Relaxed structures: Pt(111) on BaF2(111) (fluorite structure)

The metal film is strained to fit the substrate, and the learned potential PET-MAD placed it. DFT then relaxed the substrate's upper half and the film's two nearest planes, with the rest of the film rigid.

The substrate's slab alone (9 Ba and 18 F atoms), relaxed in r2SCAN+rVV10:
27
Lattice="0 7.5463 0 -6.5353 -3.7731 0 0 0 29.0229" pbc="T T F"
F -6.53 -1.258 5.5
F -4.351 2.515 5.5
F -2.173 6.288 5.5
Ba -6.533 1.257 6.322
Ba -2.176 1.257 6.322
Ba -4.355 5.03 6.322
F -4.351 0 7.232
F -6.529 3.773 7.232
F -2.172 3.773 7.232
F -4.355 -2.515 8.972
F -6.534 1.259 8.972
F -2.177 1.259 8.972
Ba -4.357 0 9.886
Ba 0 0 9.886
Ba -2.178 3.773 9.886
F -6.531 -1.257 10.798
F -4.353 2.516 10.798
F -2.175 6.289 10.798
F -4.351 -0.002 12.54
F -6.53 3.771 12.54
F -2.173 3.771 12.54
Ba -6.532 -1.26 13.449
Ba -4.354 2.513 13.449
Ba -2.176 6.286 13.449
F -6.53 1.255 14.268
F -2.173 1.255 14.268
F -4.352 5.028 14.268

The strained film alone (28 Pt atoms), relaxed in r2SCAN+rVV10:
28
Lattice="0 7.5463 0 -6.5353 -3.7731 0 0 0 29.0229" pbc="T T F"
Pt -2.274 -0.332 16.745
Pt -5.075 0.207 16.745
Pt -0.407 1.824 16.745
Pt -3.208 2.363 16.745
Pt -6.009 2.902 16.745
Pt -1.341 4.519 16.745
Pt -4.142 5.058 16.745
Pt -5.387 -1.408 18.942
Pt -0.719 0.209 18.942
Pt -3.52 0.748 18.942
Pt -6.321 1.287 18.942
Pt -1.653 2.904 18.942
Pt -4.453 3.443 18.942
Pt -2.586 5.599 18.942
Pt -5.701 -3.026 21.092
Pt -3.834 -0.87 21.092
Pt -1.967 1.286 21.092
Pt -4.767 1.825 21.092
Pt -0.099 3.442 21.092
Pt -2.9 3.981 21.092
Pt -1.033 6.138 21.092
Pt -2.278 -0.331 23.358
Pt -5.079 0.208 23.358
Pt -0.411 1.825 23.358
Pt -3.211 2.364 23.358
Pt -6.012 2.903 23.358
Pt -1.344 4.52 23.358
Pt -4.145 5.059 23.358
